Relaxed structures: Pmmn Ag3Sn(100) on I4/mcm BaTe2(101)

4 cells of Ag3Sn(100) on 3 of BaTe2(101), with [012] along [10-1]; the film is strained by +3.9% and −4.0% in the plane and +0.3% along its normal. The learned potential PET-MAD placed the film on the substrate, for up to three pairs of terminations. DFT then relaxed up to 6 Å on each side of the interface, with the rest of the substrate held and the rest of the film rigid, and the same atoms of each slab alone.

The interface (60 Ag, 24 Ba, 20 Sn and 48 Te atoms), relaxed in r2SCAN+rVV10:
152
Lattice="-9.7266 6.1039 0 -0.8824 -12.2078 0 0 0 46.08" pbc="T T F"
Te -3.507 -6.352 6.51
Te -6.455 -0.248 6.51
Te -9.403 5.856 6.51
Ba -3.322 -10.136 7.238
Ba -6.27 -4.032 7.238
Ba -9.218 2.072 7.238
Te -5.899 -7.662 7.657
Te -8.847 -1.558 7.657
Te -2.068 -1.558 7.657
Te -1.107 -8.9 9.504
Te -4.054 -2.796 9.504
Te -7.003 3.308 9.504
Ba -10.292 -6.286 9.976
Ba -3.513 -6.286 9.976
Ba -6.461 -0.182 9.976
Te -6.916 -5.294 10.619
Te -9.864 0.81 10.619
Te -3.085 0.81 10.619
Te -3.981 -9.098 12.209
Te -6.929 -2.994 12.209
Te -9.877 3.11 12.209
Ba -0.592 -8.136 12.843
Ba -3.54 -2.033 12.843
Ba -6.488 4.071 12.843
Te -9.71 -5.503 13.477
Te -2.931 -5.503 13.477
Te -5.88 0.601 13.477
Te -5.03 -6.516 15.015
Te -7.979 -0.412 15.015
Te -1.2 -0.413 15.015
Ba -7.37 -3.883 15.649
Ba -0.592 -3.883 15.649
Ba -3.54 2.221 15.649
Te -1.033 -9.025 16.283
Te -3.981 -2.921 16.283
Te -6.929 3.183 16.283
Te -7.811 -6.694 17.82
Te -1.033 -6.694 17.82
Te -3.981 -0.59 17.82
Ba -4.422 -5.733 18.454
Ba -7.37 0.371 18.454
Ba -0.592 0.371 18.454
Te -3.814 -9.203 19.088
Te -6.762 -3.099 19.088
Te -9.71 3.005 19.088
Te -8.861 -4.113 20.625
Te -2.082 -4.113 20.625
Te -5.03 1.991 20.625
Ba -1.474 -7.583 21.259
Ba -4.422 -1.479 21.259
Ba -7.37 4.625 21.259
Te -4.863 -6.621 21.893
Te -7.811 -0.517 21.893
Te -1.033 -0.517 21.893
Te -1.919 -10.367 23.383
Te -7.804 1.85 23.37
Te -4.872 -4.314 23.469
Ba -1.478 -3.354 24.047
Ba -4.452 2.777 24.01
Ba -8.248 -3.338 24.091
Te -0.853 -6.812 24.632
Te -3.85 -0.758 24.744
Te -7.863 -6.841 24.795
Te -2.962 -7.889 26.135
Te -8.965 4.166 26.455
Te -5.671 -1.905 26.562
Ba -7.995 0.753 26.66
Ba -1.439 0.875 26.692
Ba -5.4 -5.413 26.781
Te -1.593 -4.312 27.528
Te -4.843 2.643 27.524
Te -9 -3.484 27.594
Sn -2.609 -6.709 29.084
Ag -4.852 -1.998 29.524
Ag -9.277 4.214 29.563
Ag -10.105 -5.027 29.737
Ag -9.894 -1.815 29.745
Ag -4.517 0.913 29.708
Ag -5.167 -7.965 29.81
Sn -7.571 -6.438 29.837
Ag -7.265 -3.456 29.81
Ag -9.635 1.17 29.808
Ag -6.865 2.651 29.768
Ag -2.718 -9.582 29.905
Ag -2.355 -3.284 29.941
Sn -7.199 -0.361 29.919
Sn -2.02 -0.397 29.877
Ag -4.818 -5.049 29.982
Ag -1.808 -8.006 32.14
Ag -9.347 -6.54 32.137
Ag -6.44 -1.931 32.15
Ag -3.821 -0.458 32.129
Sn -8.677 2.603 32.098
Ag -1.997 -11.109 32.212
Sn -4.499 -9.589 32.189
Ag -6.907 -8.032 32.182
Ag -4.281 -6.612 32.239
Ag -6.665 -4.986 32.202
Ag -1.622 -5.049 32.155
Sn -9.144 -3.514 32.185
Sn -4.029 -3.479 32.201
Ag -1.304 -1.916 32.199
Ag -8.956 -0.463 32.193
Ag -6.183 1.115 32.188
Ag -2.728 -9.527 34.56
Ag -5.198 -8.042 34.56
Sn -7.601 -6.476 34.56
Sn -2.517 -6.476 34.56
Ag -10.079 -4.992 34.56
Ag -4.995 -4.992 34.56
Ag -7.371 -3.424 34.56
Ag -2.287 -3.424 34.56
Ag -9.841 -1.938 34.56
Ag -4.757 -1.938 34.56
Sn -7.16 -0.373 34.56
Sn -2.076 -0.373 34.56
Ag -9.638 1.112 34.56
Ag -4.554 1.112 34.56
Ag -6.93 2.68 34.56
Ag -9.4 4.165 34.56
Sn -4.519 -9.62 36.948
Sn -9.162 -3.516 36.948
Sn -4.078 -3.516 36.948
Sn -8.721 2.588 36.948
Ag -2.05 -11.162 36.977
Ag -6.913 -8.008 36.96
Ag -1.829 -8.008 36.96
Ag -9.328 -6.552 36.961
Ag -4.244 -6.552 36.961
Ag -6.693 -5.059 36.977
Ag -1.609 -5.059 36.977
Ag -6.472 -1.904 36.96
Ag -1.388 -1.904 36.96
Ag -8.887 -0.448 36.961
Ag -3.803 -0.448 36.961
Ag -6.252 1.045 36.977
Ag -2.698 -9.514 39.302
Ag -5.173 -8.005 39.293
Ag -10.027 -5.006 39.322
Ag -4.943 -5.006 39.322
Ag -7.341 -3.41 39.302
Ag -2.257 -3.41 39.302
Ag -9.816 -1.901 39.293
Ag -4.732 -1.901 39.293
Ag -9.586 1.098 39.322
Ag -4.502 1.098 39.322
Ag -6.899 2.694 39.302
Ag -9.374 4.203 39.293
Sn -7.56 -6.468 39.575
Sn -2.476 -6.468 39.575
Sn -7.119 -0.364 39.575
Sn -2.035 -0.364 39.575

The strained slab of Pmmn Ag3Sn(100) alone (60 Ag and 20 Sn atoms), relaxed in r2SCAN+rVV10:
80
Lattice="-9.7266 6.1039 0 -0.8824 -12.2078 0 0 0 23.04" pbc="T T F"
Sn -7.575 -6.487 6.591
Sn -2.489 -6.486 6.592
Sn -7.134 -0.383 6.591
Sn -2.05 -0.383 6.591
Ag -10.028 -4.996 6.726
Ag -4.944 -4.997 6.726
Ag -9.586 1.109 6.726
Ag -4.503 1.109 6.727
Ag -2.683 -9.515 6.754
Ag -5.171 -8.027 6.754
Ag -7.326 -3.413 6.753
Ag -2.243 -3.412 6.753
Ag -9.812 -1.923 6.752
Ag -4.729 -1.922 6.753
Ag -6.886 2.691 6.753
Ag -9.372 4.182 6.752
Ag -2.026 -11.162 9.097
Sn -4.485 -9.626 9.133
Ag -6.89 -8.03 9.122
Ag -1.804 -8.027 9.121
Ag -9.321 -6.554 9.118
Ag -4.237 -6.554 9.119
Ag -6.669 -5.059 9.097
Ag -1.584 -5.056 9.097
Sn -9.128 -3.522 9.132
Sn -4.045 -3.522 9.132
Ag -6.449 -1.925 9.121
Ag -1.364 -1.924 9.121
Ag -3.797 -0.45 9.119
Ag -8.88 -0.449 9.119
Ag -6.227 1.046 9.097
Sn -8.687 2.583 9.132
Ag -2.726 -9.535 11.517
Ag -5.196 -8.05 11.517
Sn -7.598 -6.484 11.517
Sn -2.515 -6.484 11.517
Ag -10.076 -4.999 11.517
Ag -4.992 -4.999 11.517
Ag -7.368 -3.431 11.517
Ag -2.284 -3.431 11.517
Ag -9.838 -1.946 11.517
Ag -4.755 -1.946 11.517
Sn -7.157 -0.38 11.517
Sn -2.073 -0.38 11.517
Ag -9.635 1.105 11.517
Ag -4.551 1.105 11.517
Ag -6.927 2.673 11.517
Ag -9.397 4.158 11.517
Ag -2.048 -11.17 13.933
Sn -4.517 -9.627 13.904
Ag -6.91 -8.015 13.916
Ag -1.826 -8.015 13.916
Ag -9.325 -6.559 13.918
Ag -4.241 -6.559 13.918
Ag -6.69 -5.066 13.933
Ag -1.606 -5.066 13.933
Sn -9.159 -3.523 13.904
Sn -4.075 -3.523 13.904
Ag -6.469 -1.911 13.916
Ag -1.385 -1.911 13.916
Ag -8.884 -0.455 13.918
Ag -3.8 -0.455 13.918
Ag -6.249 1.038 13.933
Sn -8.718 2.58 13.904
Ag -5.17 -8.012 16.25
Ag -9.813 -1.908 16.25
Ag -4.729 -1.908 16.25
Ag -9.372 4.196 16.25
Ag -2.695 -9.521 16.258
Ag -10.024 -5.013 16.278
Ag -4.94 -5.013 16.278
Ag -7.338 -3.417 16.258
Ag -2.254 -3.417 16.258
Ag -9.583 1.091 16.278
Ag -4.499 1.091 16.278
Ag -6.897 2.687 16.258
Sn -7.557 -6.475 16.532
Sn -2.474 -6.475 16.532
Sn -7.116 -0.371 16.532
Sn -2.032 -0.371 16.532
